Relaxed structures: P42/mnm MgF2(100) on R-3m RbDyO2(0001)

6 cells of MgF2(100) on 8 of RbDyO2(0001), with [001] along [1-100]; the film is strained by +0.8% and −0.8% in the plane and +0.0% along its normal. The learned potential PET-MAD placed the film on the substrate, for up to three pairs of terminations. DFT then relaxed up to 6 Å on each side of the interface, with the rest of the substrate held and the rest of the film rigid, and the same atoms of each slab alone.

The interface (24 Dy, 96 F, 48 Mg, 48 O and 24 Rb atoms), relaxed in r2SCAN+rVV10:
240
Lattice="-5.1997 -3.002 0 6.9329 -12.0081 0 0 0 53.76" pbc="T T F"
Rb 3.336 -12.085 7.017
Rb 1.603 -9.084 7.017
Rb -0.13 -6.082 7.017
Rb -1.863 -3.079 7.017
O 5.131 -13.046 8.853
O 3.398 -10.044 8.853
O 1.665 -7.042 8.853
O -0.069 -4.04 8.853
O 1.774 -12.982 8.963
O 0.041 -9.98 8.963
O -1.693 -6.978 8.963
O -3.426 -3.976 8.963
Dy 5.206 -11.001 9.947
Dy 3.473 -7.999 9.947
Dy 1.74 -4.997 9.947
Dy 0.006 -1.995 9.947
Dy 3.45 -14.016 10.095
Dy 1.717 -11.014 10.095
Dy -0.016 -8.012 10.095
Dy -1.749 -5.01 10.095
O 3.487 -11.993 11.216
O 6.893 -12.029 11.164
O 1.754 -8.991 11.216
O 5.16 -9.027 11.164
O 0.02 -5.989 11.216
O 3.427 -6.024 11.164
O -1.713 -2.987 11.216
O 1.693 -3.022 11.164
Rb 1.733 -13.009 13.262
Rb 0 -10.007 13.262
Rb 3.466 -10.007 13.262
Rb -1.733 -7.005 13.262
Rb 1.733 -7.005 13.262
Rb -3.466 -4.003 13.262
Rb 0 -4.003 13.262
Rb -1.733 -1.001 13.262
O 1.733 -11.007 15.356
O 5.2 -11.007 15.356
O 0 -8.005 15.356
O 3.466 -8.005 15.356
O -1.733 -5.003 15.356
O 1.733 -5.003 15.356
O -3.466 -2.001 15.356
O 0 -2.001 15.356
Dy 3.466 -12.008 16.5
Dy 1.733 -9.006 16.5
Dy 5.2 -9.006 16.5
Dy 0 -6.004 16.5
Dy 3.466 -6.004 16.5
Dy -1.733 -3.002 16.5
Dy 1.733 -3.002 16.5
Dy 0 0 16.5
O 1.733 -13.009 17.644
O 0 -10.007 17.644
O 3.466 -10.007 17.644
O -1.733 -7.005 17.644
O 1.733 -7.005 17.644
O -3.466 -4.003 17.644
O 0 -4.003 17.644
O -1.733 -1.001 17.644
Rb 1.733 -11.007 19.738
Rb 5.2 -11.007 19.738
Rb 0 -8.005 19.738
Rb 3.466 -8.005 19.738
Rb -1.733 -5.003 19.738
Rb 1.733 -5.003 19.738
Rb -3.466 -2.001 19.738
Rb 0 -2.001 19.738
O 3.438 -12.021 21.794
O 1.704 -9.021 21.802
O -0.026 -6.024 21.797
O -5.158 -2.98 21.847
O -1.758 -3.021 21.788
O 0.037 -11.98 21.859
O -1.693 -8.984 21.862
O -3.422 -5.987 21.851
Dy 3.478 -10 22.909
Dy 1.747 -7 22.905
Dy 0.015 -3.997 22.893
Dy -1.72 -0.993 22.893
Dy -3.478 -4.01 23.045
Dy 1.722 -13.016 23.051
Dy -0.011 -10.015 23.062
Dy -1.744 -7.013 23.054
O 5.156 -11.038 24.024
O 3.416 -8.034 24.046
O 1.683 -5.03 24.041
O -0.046 -2.03 24.023
O -1.657 -4.964 24.146
O -3.393 -1.966 24.137
O 1.803 -10.965 24.155
O 0.073 -7.959 24.16
Rb 3.593 -11.952 25.939
Rb 0.127 -5.923 25.945
Rb -1.603 -2.947 25.922
Rb 1.842 -8.916 25.968
F -0.188 -8.26 28.543
F 2.353 -6.791 28.542
F 2.126 -12.279 28.578
F 4.672 -10.804 28.573
F -2.485 -4.292 28.581
F 0.057 -2.81 28.573
Mg 0.5 -12.524 29.525
Mg -1.809 -8.521 29.503
Mg -4.118 -4.526 29.522
Mg 3.091 -11.006 29.604
Mg 0.782 -7.003 29.586
Mg -1.526 -3.009 29.603
F 1.254 -10.846 30.407
F 3.872 -9.336 30.408
F -1.052 -6.851 30.401
F 1.565 -5.338 30.401
F -3.364 -2.846 30.404
F -0.746 -1.337 30.407
F 1.149 -13.646 30.988
F 3.754 -12.15 31.014
F -1.161 -9.641 30.974
F 1.442 -8.146 31.002
F -3.472 -5.642 30.991
F -0.866 -4.147 31.017
Mg 2.923 -13.724 31.88
Mg 5.531 -12.218 31.881
Mg 0.61 -9.716 31.879
Mg 3.218 -8.21 31.879
Mg -1.697 -5.721 31.88
Mg 0.912 -4.215 31.881
F -0.221 -11.27 32.781
F 2.383 -9.776 32.772
F -2.528 -7.274 32.781
F 0.076 -5.78 32.771
F -4.84 -3.27 32.78
F -2.236 -1.776 32.771
F 2.236 -12.523 33.291
F 4.838 -11.021 33.291
F -0.076 -8.52 33.289
F 2.526 -7.017 33.289
F -2.386 -4.519 33.29
F 0.216 -3.016 33.291
Mg 0.475 -12.473 34.195
Mg 3.075 -10.972 34.195
Mg -1.836 -8.47 34.195
Mg 0.764 -6.969 34.195
Mg -4.147 -4.468 34.195
Mg -1.547 -2.966 34.195
F 1.316 -10.931 35.102
F 3.916 -9.43 35.102
F -0.995 -6.929 35.102
F 1.605 -5.428 35.102
F -3.306 -2.926 35.102
F -0.706 -1.425 35.102
F 1.174 -13.681 35.581
F 3.774 -12.18 35.581
F -1.137 -9.679 35.581
F 1.463 -8.178 35.581
F -3.448 -5.676 35.581
F -0.848 -4.175 35.581
Mg 2.932 -13.723 36.488
Mg 5.532 -12.222 36.488
Mg 0.621 -9.72 36.488
Mg 3.221 -8.219 36.488
Mg -1.69 -5.717 36.488
Mg 0.91 -4.216 36.488
F -0.22 -11.262 37.394
F 2.38 -9.761 37.394
F -2.531 -7.26 37.394
F 0.069 -5.758 37.394
F -4.842 -3.257 37.394
F -2.242 -1.756 37.394
F 2.234 -12.514 37.873
F 4.834 -11.013 37.873
F -0.077 -8.511 37.873
F 2.523 -7.01 37.873
F -2.388 -4.508 37.873
F 0.212 -3.007 37.873
Mg 0.475 -12.473 38.78
Mg 3.075 -10.972 38.78
Mg -1.836 -8.47 38.78
Mg 0.764 -6.969 38.78
Mg -4.147 -4.468 38.78
Mg -1.547 -2.966 38.78
F 1.316 -10.931 39.687
F 3.916 -9.43 39.687
F -0.995 -6.929 39.687
F 1.605 -5.428 39.687
F -3.306 -2.926 39.687
F -0.706 -1.425 39.687
F 1.174 -13.681 40.166
F 3.774 -12.18 40.166
F -1.137 -9.679 40.166
F 1.463 -8.178 40.166
F -3.448 -5.676 40.166
F -0.848 -4.175 40.166
Mg 2.932 -13.723 41.073
Mg 5.532 -12.222 41.073
Mg 0.621 -9.72 41.073
Mg 3.221 -8.219 41.073
Mg -1.69 -5.717 41.073
Mg 0.91 -4.216 41.073
F -0.218 -11.271 41.977
F 2.382 -9.77 41.977
F -2.528 -7.268 41.977
F 0.071 -5.767 41.977
F -4.839 -3.265 41.977
F -2.24 -1.764 41.977
F 2.242 -12.53 42.489
F 4.842 -11.029 42.489
F -0.068 -8.527 42.489
F 2.531 -7.026 42.489
F -2.38 -4.525 42.489
F 0.22 -3.024 42.489
Mg 0.474 -12.47 43.38
Mg 3.074 -10.969 43.38
Mg -1.837 -8.468 43.38
Mg 0.763 -6.967 43.38
Mg -4.148 -4.465 43.38
Mg -1.548 -2.964 43.38
F 1.297 -10.895 44.266
F 3.897 -9.394 44.266
F -1.014 -6.893 44.266
F 1.586 -5.392 44.266
F -3.325 -2.89 44.266
F -0.725 -1.389 44.266
F 1.121 -13.588 44.866
F 3.721 -12.087 44.866
F -1.19 -9.586 44.866
F 1.41 -8.085 44.866
F -3.5 -5.583 44.866
F -0.901 -4.082 44.866
Mg 2.96 -13.771 45.713
Mg 5.559 -12.271 45.713
Mg 0.649 -9.769 45.713
Mg 3.248 -8.268 45.713
Mg -1.662 -5.766 45.713
Mg 0.937 -4.265 45.713
F -0.354 -11.036 46.703
F 2.246 -9.534 46.703
F -2.665 -7.033 46.703
F -0.065 -5.532 46.703
F -4.976 -3.03 46.703
F -2.376 -1.529 46.703

The strained slab of P42/mnm MgF2(100) alone (96 F and 48 Mg atoms), relaxed in r2SCAN+rVV10:
144
Lattice="-5.1997 -3.002 0 6.9329 -12.0081 0 0 0 32" pbc="T T F"
F 2.123 -12.31 6.952
F 4.723 -10.809 6.952
F -0.188 -8.307 6.952
F 2.412 -6.806 6.952
F -2.499 -4.304 6.952
F 0.101 -2.804 6.952
Mg 0.515 -12.527 7.921
Mg 3.115 -11.026 7.921
Mg -1.796 -8.524 7.921
Mg 0.804 -7.023 7.921
Mg -4.107 -4.522 7.921
Mg -1.507 -3.021 7.921
F 1.276 -10.842 8.766
F 3.876 -9.341 8.766
F -1.035 -6.84 8.766
F 1.565 -5.339 8.766
F -3.346 -2.837 8.766
F -0.746 -1.336 8.766
F 1.162 -13.648 9.376
F 3.762 -12.147 9.376
F -1.149 -9.645 9.375
F 1.451 -8.144 9.376
F -3.46 -5.642 9.376
F -0.86 -4.141 9.375
Mg 2.94 -13.726 10.246
Mg 5.54 -12.224 10.246
Mg 0.629 -9.723 10.246
Mg 3.229 -8.222 10.246
Mg -1.682 -5.72 10.246
Mg 0.918 -4.219 10.246
F -0.203 -11.284 11.143
F 2.397 -9.783 11.143
F -2.514 -7.281 11.143
F 0.086 -5.78 11.143
F -4.824 -3.279 11.143
F -2.225 -1.778 11.143
F 2.251 -12.531 11.661
F 4.851 -11.03 11.661
F -0.06 -8.528 11.661
F 2.54 -7.027 11.661
F -2.371 -4.525 11.661
F 0.229 -3.024 11.661
Mg 0.488 -12.479 12.561
Mg 3.088 -10.978 12.561
Mg -1.823 -8.477 12.561
Mg 0.777 -6.976 12.561
Mg -4.134 -4.474 12.561
Mg -1.534 -2.973 12.561
F 1.329 -10.938 13.469
F 3.929 -9.437 13.469
F -0.982 -6.935 13.469
F 1.618 -5.434 13.469
F -3.293 -2.933 13.469
F -0.693 -1.431 13.469
F 1.187 -13.688 13.947
F 3.787 -12.187 13.947
F -1.124 -9.685 13.947
F 1.476 -8.184 13.947
F -3.435 -5.682 13.947
F -0.835 -4.181 13.947
Mg 2.945 -13.729 14.854
Mg 5.545 -12.228 14.854
Mg 0.634 -9.727 14.854
Mg 3.234 -8.226 14.854
Mg -1.677 -5.724 14.854
Mg 0.923 -4.223 14.854
F -0.207 -11.269 15.761
F 2.393 -9.768 15.761
F -2.518 -7.266 15.761
F 0.082 -5.765 15.761
F -4.829 -3.263 15.761
F -2.229 -1.762 15.761
F 2.247 -12.52 16.24
F 4.847 -11.019 16.24
F -0.064 -8.518 16.24
F 2.536 -7.017 16.24
F -2.375 -4.515 16.24
F 0.225 -3.014 16.24
Mg 0.488 -12.479 17.147
Mg 3.088 -10.978 17.147
Mg -1.823 -8.477 17.147
Mg 0.777 -6.976 17.147
Mg -4.134 -4.474 17.147
Mg -1.534 -2.973 17.147
F 1.329 -10.938 18.054
F 3.929 -9.437 18.054
F -0.982 -6.935 18.054
F 1.618 -5.434 18.054
F -3.293 -2.933 18.054
F -0.693 -1.431 18.054
F 1.187 -13.688 18.533
F 3.787 -12.187 18.533
F -1.124 -9.685 18.533
F 1.476 -8.184 18.533
F -3.435 -5.682 18.533
F -0.835 -4.181 18.533
Mg 2.945 -13.729 19.439
Mg 5.545 -12.228 19.439
Mg 0.634 -9.727 19.439
Mg 3.234 -8.226 19.439
Mg -1.677 -5.724 19.439
Mg 0.923 -4.223 19.439
F -0.204 -11.277 20.344
F 2.395 -9.776 20.344
F -2.515 -7.274 20.344
F 0.085 -5.773 20.344
F -4.826 -3.272 20.344
F -2.227 -1.771 20.344
F 2.256 -12.537 20.855
F 4.855 -11.036 20.855
F -0.055 -8.534 20.855
F 2.544 -7.033 20.855
F -2.366 -4.531 20.855
F 0.233 -3.03 20.855
Mg 0.487 -12.477 21.747
Mg 3.087 -10.976 21.747
Mg -1.824 -8.474 21.747
Mg 0.776 -6.973 21.747
Mg -4.135 -4.471 21.747
Mg -1.535 -2.97 21.747
F 1.31 -10.902 22.632
F 3.91 -9.401 22.632
F -1 -6.899 22.632
F 1.599 -5.398 22.632
F -3.311 -2.897 22.632
F -0.712 -1.395 22.632
F 1.134 -13.595 23.232
F 3.734 -12.094 23.232
F -1.176 -9.592 23.232
F 1.423 -8.091 23.232
F -3.487 -5.589 23.232
F -0.888 -4.088 23.232
Mg 2.973 -13.778 24.08
Mg 5.572 -12.277 24.08
Mg 0.662 -9.775 24.08
Mg 3.261 -8.274 24.08
Mg -1.649 -5.773 24.08
Mg 0.951 -4.272 24.08
F -0.341 -11.042 25.07
F 2.259 -9.541 25.07
F -2.652 -7.039 25.07
F -0.052 -5.538 25.07
F -4.963 -3.037 25.07
F -2.363 -1.536 25.07
